Relaxed structures: Pm-3m LaPd3(100) on Fm-3m ThP(100)

5 cells of LaPd3(100) on 5 of ThP(100), with [01-2] along [01-3]; the film is strained by −1.1% and −1.1% in the plane and +1.1% along its normal. The learned potential PET-MAD placed the film on the substrate, for up to three pairs of terminations. DFT then relaxed up to 6 Å on each side of the interface, with the rest of the substrate held and the rest of the film rigid, and the same atoms of each slab alone.

The interface (15 La, 20 P, 45 Pd and 20 Th atoms), relaxed in r2SCAN+rVV10:
100
Lattice="4.1397 8.2794 0 -8.2794 4.1397 0 0 0 35.84" pbc="T T F"
P -8.27 4.136 7.006
P -4.13 4.136 7.006
P 0.01 4.136 7.006
P -4.13 8.276 7.006
P 0.01 8.276 7.006
Th -2.062 2.066 7.211
Th -6.202 6.206 7.211
Th -2.062 6.206 7.211
Th 2.078 6.206 7.211
Th -2.062 10.346 7.211
P -2.067 2.07 9.988
Th -8.277 4.141 9.999
Th -4.137 4.141 9.999
Th 0.003 4.141 9.999
P -6.207 6.209 9.988
P -2.067 6.209 9.988
P 2.072 6.209 9.988
Th -4.137 8.28 9.999
Th 0.003 8.28 9.999
P -2.067 10.349 9.988
Th -2.064 6.19 12.843
Th -2.066 2.059 12.915
Th -6.204 6.199 12.929
Th 2.071 6.193 12.88
P -4.13 8.271 12.938
Th -2.049 10.335 12.939
P -4.14 4.124 12.973
P 0.007 4.119 12.954
P 0.01 8.269 12.958
P -4.127 12.402 12.979
P -2.057 6.188 15.594
P 2.093 6.128 15.704
P -2.086 2.009 15.776
P -6.211 6.239 15.825
Th -0.054 4.144 15.928
Th -4.097 4.167 15.946
Th -4.07 8.238 15.867
Th 0.016 8.176 15.919
P -2.016 10.334 15.88
Th -4.14 12.39 15.928
Pd -1.884 6.046 17.936
Pd 0.766 2.357 18.014
Pd -2.161 3.049 17.978
Pd 1.289 5.829 17.962
Pd -4.799 6.333 18.02
Pd -1.558 8.977 18.077
Pd -5.33 3.388 18.21
Pd 1.547 8.645 18.177
Pd -4.322 9.324 18.333
Pd -3.948 12.062 18.487
Pd -0.586 4.34 20.025
La -3.487 4.723 20.211
La -0.199 7.202 20.206
Pd -3.11 7.564 20.202
La -6.044 7.986 20.232
Pd 0.212 10.111 20.276
La -1.044 1.478 20.369
Pd -6.394 5.096 20.352
Pd 2.652 6.784 20.387
La -2.66 10.439 20.476
Pd -1.852 5.943 22.34
Pd 0.634 2.662 22.389
Pd -2.262 3.09 22.384
Pd -5.127 3.466 22.412
Pd 1.005 5.52 22.357
Pd -4.744 6.359 22.363
Pd 1.427 8.448 22.398
Pd -1.433 8.798 22.409
Pd -4.377 9.217 22.404
Pd -3.939 12.171 22.429
La -1.032 1.392 24.49
Pd -0.616 4.291 24.504
La -3.516 4.704 24.49
Pd -6.412 5.119 24.504
Pd 2.695 6.775 24.504
La -0.204 7.188 24.49
Pd -3.1 7.603 24.504
La -5.999 8.016 24.49
Pd 0.211 10.087 24.504
La -2.688 10.5 24.49
Pd 0.629 2.635 26.64
Pd -2.268 3.052 26.639
Pd -5.167 3.462 26.64
Pd 1.044 5.536 26.639
Pd -1.855 5.946 26.64
Pd -4.751 6.364 26.639
Pd 1.457 8.43 26.64
Pd -1.44 8.848 26.639
Pd -4.339 9.258 26.64
Pd -3.923 12.159 26.639
Pd -0.61 4.291 28.485
Pd -6.405 5.119 28.485
Pd 2.702 6.775 28.485
Pd -3.093 7.603 28.485
Pd 0.218 10.086 28.485
La -1.027 1.394 28.878
La -3.511 4.706 28.878
La -0.199 7.19 28.878
La -5.995 8.018 28.878
La -2.683 10.501 28.878

The strained slab of Pm-3m LaPd3(100) alone (15 La and 45 Pd atoms), relaxed in r2SCAN+rVV10:
60
Lattice="4.1397 8.2794 0 -8.2794 4.1397 0 0 0 24" pbc="T T F"
Pd 0.639 2.611 6.704
Pd -2.253 3.028 6.704
Pd -5.156 3.439 6.704
Pd 1.058 5.51 6.703
Pd -1.842 5.924 6.704
Pd -4.737 6.34 6.704
Pd 1.471 8.407 6.704
Pd -1.425 8.826 6.704
Pd -4.323 9.236 6.705
Pd -3.908 12.134 6.706
La -1.013 1.369 8.655
La -3.496 4.68 8.651
La -0.184 7.164 8.651
La -5.981 7.992 8.651
La -2.668 10.475 8.658
Pd -0.599 4.268 8.758
Pd -6.395 5.096 8.754
Pd 2.714 6.751 8.753
Pd -3.082 7.579 8.756
Pd 0.23 10.063 8.756
Pd 0.644 2.611 10.834
Pd -2.252 3.026 10.836
Pd -5.151 3.439 10.834
Pd 1.06 5.511 10.835
Pd -1.84 5.923 10.835
Pd -4.737 6.337 10.835
Pd 1.472 8.406 10.834
Pd -1.424 8.822 10.835
Pd -4.324 9.234 10.834
Pd -3.908 12.134 10.835
La -1.012 1.368 12.909
Pd -0.597 4.267 12.922
La -3.496 4.68 12.909
Pd -6.393 5.095 12.922
Pd 2.714 6.751 12.922
La -0.185 7.164 12.909
Pd -3.081 7.579 12.922
La -5.98 7.992 12.909
Pd 0.231 10.062 12.922
La -2.668 10.476 12.909
Pd 0.648 2.61 15.058
Pd -2.248 3.028 15.058
Pd -5.147 3.438 15.058
Pd 1.063 5.512 15.058
Pd -1.836 5.922 15.058
Pd -4.732 6.34 15.058
Pd 1.476 8.406 15.058
Pd -1.42 8.823 15.058
Pd -4.319 9.234 15.058
Pd -3.904 12.135 15.058
Pd -0.59 4.267 16.903
Pd -6.386 5.095 16.903
Pd 2.721 6.751 16.903
Pd -3.074 7.579 16.903
Pd 0.238 10.062 16.903
La -1.008 1.37 17.297
La -3.491 4.682 17.297
La -0.18 7.165 17.297
La -5.975 7.993 17.297
La -2.663 10.477 17.297

The interface (15 La, 20 P, 45 Pd and 20 Th atoms), relaxed in r2SCAN+rVV10:
100
Lattice="4.1397 8.2794 0 -8.2794 4.1397 0 0 0 35.84" pbc="T T F"
P -8.27 4.136 6.88
P -4.13 4.136 6.88
P 0.01 4.136 6.88
P -4.13 8.276 6.88
P 0.01 8.276 6.88
Th -2.062 2.066 7.085
Th -6.202 6.206 7.085
Th -2.062 6.206 7.085
Th 2.078 6.206 7.085
Th -2.062 10.346 7.085
P -2.067 2.07 9.862
Th -8.277 4.141 9.873
Th -4.137 4.141 9.873
Th 0.003 4.141 9.873
P -6.207 6.209 9.862
P -2.067 6.209 9.862
P 2.072 6.209 9.862
Th -4.137 8.28 9.873
Th 0.003 8.28 9.873
P -2.067 10.349 9.862
Th -2.077 2.086 12.73
Th 2.082 6.199 12.722
P 0.002 0.012 12.768
P -4.147 4.143 12.812
P 0.003 4.142 12.77
Th -6.202 6.212 12.825
Th -2.073 6.212 12.824
P -4.128 8.281 12.811
P 0.001 8.273 12.763
Th -2.067 10.352 12.788
P -2.077 2.137 15.598
Th 0.003 4.144 15.6
P 2.078 6.153 15.581
Th 0.098 8.255 15.569
Th 4.039 8.302 15.579
Th -4.176 4.113 15.722
Th -4.102 8.319 15.714
P -2.061 10.353 15.761
P -6.221 6.202 16.022
P -2.058 6.22 16.006
Pd 1.239 2.603 18.361
Pd -1.177 5.834 18.35
La -1.684 2.819 18.531
La 1.737 5.598 18.521
La -7.262 3.721 18.592
Pd 2.104 8.346 18.615
La -0.95 8.863 18.589
La -4.106 6.274 18.659
Pd -4.458 3.428 18.835
Pd -3.764 9.137 18.807
Pd 0.031 4.211 20.53
Pd -0.324 1.326 20.617
Pd 0.38 7.099 20.613
Pd -3.26 1.665 20.694
Pd -2.786 4.658 20.678
Pd -5.794 5.077 20.692
Pd 3.325 6.757 20.691
Pd -2.429 7.498 20.685
Pd -5.422 7.916 20.674
Pd -2.044 10.42 20.726
Pd 1.269 2.571 22.773
La -1.606 2.97 22.784
Pd -4.507 3.388 22.761
La -7.432 3.809 22.838
La 1.668 5.458 22.78
Pd -1.206 5.859 22.773
La -4.108 6.286 22.83
Pd 2.1 8.353 22.775
La -0.787 8.758 22.836
Pd -3.711 9.181 22.765
Pd -0.382 1.318 24.873
Pd -3.281 1.73 24.874
Pd 0.031 4.214 24.874
Pd -2.866 4.629 24.873
Pd -5.765 5.042 24.874
Pd 3.342 6.698 24.874
Pd 0.445 7.113 24.873
Pd -2.453 7.525 24.874
Pd -5.35 7.941 24.873
Pd -2.038 10.425 24.873
Pd 1.273 2.56 26.955
Pd -4.523 3.388 26.955
Pd -1.211 5.872 26.955
Pd 2.101 8.355 26.955
Pd -3.695 9.183 26.955
La -1.625 2.973 27.051
La -7.42 3.801 27.051
La 1.687 5.457 27.051
La -4.109 6.285 27.051
La -0.797 8.768 27.051
Pd -0.383 1.319 29.003
Pd -3.283 1.731 29.003
Pd 0.029 4.215 29.003
Pd -2.867 4.631 29.003
Pd -5.767 5.043 29.003
Pd 3.34 6.699 29.003
Pd 0.445 7.115 29.003
Pd -2.455 7.527 29.003
Pd -5.35 7.943 29.003
Pd -2.039 10.427 29.003

The strained slab of Pm-3m LaPd3(100) alone (15 La and 45 Pd atoms), relaxed in r2SCAN+rVV10:
60
Lattice="4.1397 8.2794 0 -8.2794 4.1397 0 0 0 24" pbc="T T F"
La -1.625 2.977 6.747
La -7.42 3.804 6.746
La 1.686 5.462 6.745
La -4.11 6.29 6.746
La -0.797 8.773 6.746
Pd 1.275 2.563 7.12
Pd -4.521 3.391 7.121
Pd -1.21 5.876 7.121
Pd 2.102 8.358 7.121
Pd -3.694 9.186 7.121
Pd -0.382 1.322 8.966
Pd -3.28 1.735 8.967
Pd 0.032 4.219 8.965
Pd -2.866 4.634 8.967
Pd -5.764 5.047 8.966
Pd 3.344 6.703 8.966
Pd 0.446 7.117 8.967
Pd -2.452 7.531 8.967
Pd -5.35 7.945 8.967
Pd -2.038 10.429 8.966
Pd 1.273 2.563 11.073
La -1.625 2.977 11.1
Pd -4.523 3.391 11.073
La -7.421 3.805 11.099
La 1.687 5.46 11.099
Pd -1.211 5.875 11.073
La -4.109 6.289 11.099
Pd 2.101 8.359 11.073
La -0.797 8.772 11.1
Pd -3.695 9.187 11.073
Pd -0.383 1.323 13.166
Pd -3.281 1.735 13.167
Pd 0.03 4.219 13.167
Pd -2.867 4.635 13.166
Pd -5.765 5.047 13.167
Pd 3.342 6.703 13.167
Pd 0.445 7.118 13.166
Pd -2.453 7.531 13.167
Pd -5.35 7.946 13.166
Pd -2.039 10.43 13.166
Pd 1.273 2.565 15.248
Pd -4.523 3.393 15.248
Pd -1.211 5.877 15.248
Pd 2.1 8.361 15.248
Pd -3.695 9.188 15.248
La -1.625 2.978 15.344
La -7.421 3.806 15.344
La 1.687 5.462 15.344
La -4.109 6.29 15.344
La -0.797 8.774 15.344
Pd -0.383 1.325 17.296
Pd -3.283 1.736 17.296
Pd 0.028 4.22 17.296
Pd -2.867 4.636 17.296
Pd -5.767 5.048 17.296
Pd 3.34 6.704 17.296
Pd 0.445 7.12 17.296
Pd -2.455 7.532 17.296
Pd -5.351 7.948 17.296
Pd -2.039 10.432 17.296
